Relaxed structures: Ni3Sn2 with Pd on 5 of 12 Ni sites and Al on 2 of 8 Sn sites

The cell and atoms relaxed within their starting symmetry. The learned potential PET-MAD chose the sites of any additives.

The crystal (Al2Ni7Pd5Sn6), relaxed in r2SCAN:
20
Lattice="5.3524 0.0021 -0.0048 0.003 7.1158 0.1033 -0.0076 0.118 8.2272" pbc="T T T"
Sn 1.292 6.673 0.861
Ni 0.032 1.876 1.036
Pd 2.645 1.876 1.047
Ni 1.316 4.224 1.112
Sn 4.039 4.219 1.168
Sn 4.053 0.728 2.996
Ni 1.323 0.678 3.063
Al 1.304 3.061 3.194
Pd 2.667 5.29 3.242
Pd 0.002 5.297 3.268
Pd 2.676 1.919 5.073
Pd 5.347 1.913 5.092
Al 4.001 4.149 5.128
Ni 4 6.497 5.297
Sn 1.345 6.451 5.383
Sn 1.331 3.146 7.09
Ni 4.032 3.049 7.197
Ni 2.726 5.388 7.314
Ni 5.292 5.375 7.272
Sn 4.056 0.547 7.425
